Relaxed crystal structures

MnTi(BO3)2 (R-3), relaxed in r2SCAN+U:
{"group": "R-3", "cell": {"a": 4.715, "c": 14.925}, "sites": [["Mn", "3a", 0, 0, 0], ["Ti", "3b", 0, 0, 0.5], ["B", "6c", 0, 0, 0.2437], ["O", "18f", 0.2774, -0.027, 0.2444]]}

MgMnTiO4 (Imma), relaxed in r2SCAN+U:
{"group": "Imma", "cell": {"a": 6.031, "b": 6.02, "c": 8.586}, "sites": [["Mn", "4e", 0, 0.25, 0.1346], ["Ti", "4b", 0, 0, 0.5], ["Mg", "4d", 0.25, 0.25, 0.75], ["O", "8h", 0, -0.0191, 0.2752], ["O", "8i", 0.2808, 0.25, -0.0043]]}

K2MnO2 (I4/mmm), relaxed in r2SCAN+U:
{"group": "I4/mmm", "cell": {"a": 3.831, "c": 13.823}, "sites": [["Mn", "2a", 0, 0, 0], ["O", "4e", 0, 0, 0.1314], ["K", "4e", 0, 0, 0.3279]]}

MnAl2TiO6 (R3), relaxed in r2SCAN+U:
{"group": "R3", "cell": {"a": 4.984, "c": 13.411}, "sites": [["Mn", "3a", 0, 0, 0.143], ["Ti", "3a", 0, 0, 0.3582], ["Al", "3a", 0, 0, 0.6562], ["Al", "3a", 0, 0, 0.8634], ["O", "9b", 0.6758, 0.6694, 0.263], ["O", "9b", 0.3042, 0.2634, 0.7582]]}

Y2MnTiO6 (P21/c), relaxed in r2SCAN+U:
{"group": "P2_1/n", "cell": {"a": 5.334, "b": 5.678, "c": 7.753, "beta": 90.59}, "sites": [["Y", "4e", 0.9796, 0.0682, 0.2534], ["Mn", "2b", 0.5, 0, 0], ["Ti", "2c", 0, 0.5, 0], ["O", "4e", 0.1245, 0.4471, 0.2372], ["O", "4e", 0.7021, 0.3183, 0.0576], ["O", "4e", 0.6768, 0.2921, 0.43]]}

BeMnTiO4 (Imma), relaxed in r2SCAN+U:
{"group": "Imma", "cell": {"a": 5.656, "b": 5.86, "c": 8.223}, "sites": [["Be", "4e", 0, 0.25, 0.1466], ["Ti", "4b", 0, 0, 0.5], ["Mn", "4d", 0.25, 0.25, 0.75], ["O", "8h", 0, 0.0189, 0.262], ["O", "8i", 0.2587, 0.25, 0.0094]]}
